Relaxed crystal structures

Ca3Al2O6 (R-3m), relaxed in r2SCAN:
{"group": "R-3m", "cell": {"a": 10.88, "c": 13.273}, "sites": [["Ca", "3a", 0, 0, 0], ["Ca", "6c", 0, 0, 0.236], ["Ca", "9e", 0.5, 0, 0], ["Ca", "9d", 0.5, 0, 0.5], ["Al", "18h", 0.1549, 0.8451, 0.5669], ["O", "18g", 0.2637, 0, 0.5], ["O", "18h", 0.1102, 0.8898, 0.6821], ["O", "18h", 0.2451, 0.7549, 0.5479]]}
